Relaxed point defects in LuTa3O9 (P21/m)

Each is one defect in a periodic cell, named by the atoms that it adds and removes. Nearby atoms may have rearranged, and its site needn't be the most stable one. Unless it was free, the lattice is the bulk crystal's, which may come from another functional.

One interstitial Ag atom (AgLu4O36Ta12, net moment 0.8 μB), relaxed in r2SCAN with the lattice free:
53
Lattice="-5.2164 -7.4715 0.0102 -5.2164 7.4715 0.0102 -4.8368 0 -8.2694" pbc="T T T"
O -10.51 -1.86 -8.087
O -10.557 5.611 -8.095
O -8.367 -3.32 -7.283
O -8.367 -0.4 -7.283
O -13.674 -0.313 -7.182
O -8.458 4.064 -7.192
O -10.899 -4.216 -6.492
O -10.899 0.496 -6.492
O -5.706 0.522 -6.49
O -10.923 3.229 -6.48
Ta -7.416 -3.671 -5.743
Ta -12.602 -0.015 -5.694
Ta -7.416 -0.05 -5.743
Ta -7.385 3.766 -5.704
O -8.009 -5.579 -5.641
O -8.009 1.859 -5.641
O -11.941 -1.86 -5.39
O -6.695 -1.86 -5.391
Lu -10.042 1.888 -4.675
Lu -4.826 1.863 -4.685
O -8.911 -3.388 -4.4
O -8.911 -0.332 -4.4
O -3.69 -0.331 -4.391
O -8.906 4.082 -4.381
O -6.374 -4.07 -3.88
O -6.374 0.35 -3.88
O -11.589 0.357 -3.861
O -6.373 3.394 -3.871
Lu -10.439 -1.86 -3.581
Lu -5.239 -1.86 -3.602
O -8.585 1.885 -2.886
O -3.369 1.866 -2.896
O -7.283 -1.86 -2.643
O -7.253 5.611 -2.602
Ta -7.874 -3.819 -2.544
Ta -2.667 0.04 -2.533
Ta -7.874 0.099 -2.544
Ta -7.884 3.711 -2.523
O -4.376 -3.228 -1.8
O -9.596 -0.467 -1.786
O -4.376 -0.492 -1.8
O -4.38 4.218 -1.796
O -6.863 -4.142 -1.028
O -6.863 0.421 -1.028
O -1.706 0.427 -1.001
O -6.922 3.324 -0.991
Ag -7.91 -1.86 -0.262
O -4.692 -5.596 -0.216
O -4.692 1.876 -0.216
Ta -5.168 -3.761 0.001
Ta -5.168 0.041 0.001
Ta -0.076 0.03 -0.004
Ta -5.293 3.721 0.006
